Relaxed crystal structures

ZrTa2Se6 (C2/m), relaxed in r2SCAN+D4:
{"group": "C2/m", "cell": {"a": 14.137, "b": 3.58, "c": 8.867, "beta": 109.32}, "sites": [["Zr", "2a", 0, 0, 0], ["Ta", "4i", 0.3302, 0, 0.6614], ["Se", "4i", 0.0317, 0, 0.3157], ["Se", "4i", 0.3075, 0, 0.3596], ["Se", "4i", 0.3546, 0, 0.9662]]}

ScTa2S6 (C2/m), relaxed in r2SCAN+D4:
{"group": "C2/m", "cell": {"a": 13.416, "b": 3.462, "c": 8.472, "beta": 106.62}, "sites": [["Sc", "2a", 0, 0, 0], ["Ta", "4i", 0.3325, 0, 0.6744], ["S", "4i", 0.0357, 0, 0.3142], ["S", "4i", 0.3049, 0, 0.3653], ["S", "4i", 0.3562, 0, 0.9626]]}

HfTa2Te6 (C2/m), relaxed in r2SCAN+D4:
{"group": "C2/m", "cell": {"a": 15.266, "b": 3.788, "c": 9.593, "beta": 111.05}, "sites": [["Hf", "2a", 0, 0, 0], ["Ta", "4i", 0.3238, 0, 0.6485], ["Te", "4i", 0.0319, 0, 0.3134], ["Te", "4i", 0.3116, 0, 0.3552], ["Te", "4i", 0.3545, 0, 0.9637]]}

HfTa2Te6 (P-31m), relaxed in r2SCAN+D4:
{"group": "P-31m", "cell": {"a": 6.564, "c": 6.913}, "sites": [["Hf", "1a", 0, 0, 0], ["Ta", "2c", "1/3", "2/3", 0], ["Te", "6k", 0.3389, 0, 0.2577]]}

HfTa2Se6 (C2/m), relaxed in r2SCAN+D4:
{"group": "C2/m", "cell": {"a": 14.108, "b": 3.574, "c": 8.883, "beta": 109.58}, "sites": [["Hf", "2a", 0, 0, 0], ["Ta", "4i", 0.3272, 0, 0.6556], ["Se", "4i", 0.0323, 0, 0.3131], ["Se", "4i", 0.3092, 0, 0.3579], ["Se", "4i", 0.3566, 0, 0.9656]]}

Ta2NbS6 (C2/m), relaxed in r2SCAN+D4:
{"group": "C2/m", "cell": {"a": 15.772, "b": 3.381, "c": 7.251, "beta": 108.98}, "sites": [["Ta", "4i", 0.3439, 0, 0.6857], ["Nb", "2a", 0, 0, 0], ["S", "4i", 0.1675, 0, 0.081], ["S", "4i", 0.1718, 0, 0.5722], ["S", "4i", 0.5022, 0, 0.7484]]}

Ta2NbS6 (P-31m), relaxed in r2SCAN+D4:
{"group": "P-31m", "cell": {"a": 5.846, "c": 6.007}, "sites": [["Nb", "1a", 0, 0, 0], ["Ta", "2c", "1/3", "2/3", 0], ["S", "6k", 0.3362, 0, 0.2528]]}

HfTa2Te6 (P-31m), relaxed in vdW-DF-cx:
{"group": "P-31m", "cell": {"a": 6.447, "c": 6.685}, "sites": [["Hf", "1a", 0, 0, 0], ["Ta", "2c", "1/3", "2/3", 0], ["Te", "6k", 0.3381, 0, 0.2716]]}

Ta2NbS6 (P-31m), relaxed in vdW-DF-cx:
{"group": "P-31m", "cell": {"a": 5.762, "c": 5.852}, "sites": [["Nb", "1a", 0, 0, 0], ["Ta", "2c", "1/3", "2/3", 0], ["S", "6k", 0.3354, 0, 0.2649]]}
